Relaxed structures: In0.5Ga0.5As/In0.625Al0.25Ga0.125P on InP(001)

Each layer is strained to the substrate's lattice, and an alloy is one quasirandom cell.

A superlattice of the two layers (Al7As24Ga16In25P24), relaxed in r2SCAN:
96
Lattice="8.3226 0 0 0 8.3226 0 0 0 34.1698" pbc="T T T"
Ga 4.19 4.189 0.618
Ga 8.287 4.197 0.613
Ga 4.196 8.284 0.6
In 8.289 8.291 0.625
As 2.078 4.163 1.921
As 2.196 0.004 2.016
As 6.236 4.258 2.033
As 6.125 8.219 2.13
In 2.117 6.209 3.548
Ga 6.197 6.203 3.546
In 2.126 2.12 3.554
In 6.203 2.111 3.563
As 8.212 6.241 4.955
As 0.006 2.073 5.078
As 4.266 6.137 5.079
As 4.163 2.189 5.202
Ga 4.203 4.202 6.609
In 8.288 4.197 6.596
In 4.197 8.288 6.606
In 8.279 8.278 6.601
As 2.188 4.268 8.025
As 6.14 4.165 8.138
As 2.077 8.213 8.131
As 6.238 0.005 8.245
In 2.117 2.109 9.542
Ga 2.122 6.209 9.535
Ga 6.21 6.217 9.55
Ga 6.201 2.114 9.565
As 0.004 6.146 10.854
As 8.219 2.181 10.958
As 4.167 6.249 10.976
As 4.263 2.069 11.08
Ga 8.287 4.199 12.349
Ga 4.192 4.192 12.375
Ga 4.203 8.286 12.434
In 8.293 8.291 12.388
As 2.072 4.164 13.661
As 2.174 0.006 13.823
As 6.246 4.262 13.776
As 6.161 8.22 13.938
In 2.097 2.147 15.33
In 6.231 2.139 15.339
In 2.093 6.185 15.323
Ga 6.229 6.178 15.325
As 4.266 6.123 16.807
As 8.217 6.133 16.781
As 0.006 2.188 16.905
As 4.161 2.199 16.932
Ga 4.201 4.202 18.343
Al 8.291 4.2 18.317
In 4.201 8.285 18.304
In 8.284 8.283 18.294
P 2.076 4.278 19.565
P 6.253 4.168 19.682
P 2.079 8.214 19.703
P 6.245 0.002 19.826
In 2.078 2.112 21.002
Al 6.243 2.105 21.015
Ga 2.08 6.218 20.985
Al 6.244 6.223 21.002
P 4.163 6.232 22.245
P 8.32 6.233 22.248
P 4.273 2.086 22.354
P 8.208 2.085 22.357
In 4.197 4.196 23.782
In 8.285 4.196 23.782
In 4.196 8.283 23.796
In 8.285 8.283 23.797
P 2.078 0.002 25.241
P 2.079 4.16 25.186
P 6.241 4.273 25.305
P 6.241 8.211 25.36
In 2.077 2.112 26.692
In 6.244 2.112 26.698
In 2.076 6.212 26.685
Al 6.243 6.209 26.689
P 4.27 6.152 28.048
P 8.208 6.142 28.063
P 0.001 2.177 28.184
P 4.159 2.171 28.169
Ga 4.195 4.199 29.444
Al 8.288 4.197 29.468
In 4.198 8.285 29.495
In 8.284 8.284 29.496
P 2.094 4.273 30.686
P 6.225 4.166 30.802
P 2.079 8.214 30.901
P 6.242 0.001 31.024
Ga 2.099 6.183 32.14
In 2.098 2.141 32.156
Al 6.225 2.137 32.165
Al 6.228 6.19 32.153
P 8.321 6.129 33.379
P 4.165 6.214 33.445
P 4.273 2.097 33.548
P 8.21 2.195 33.482
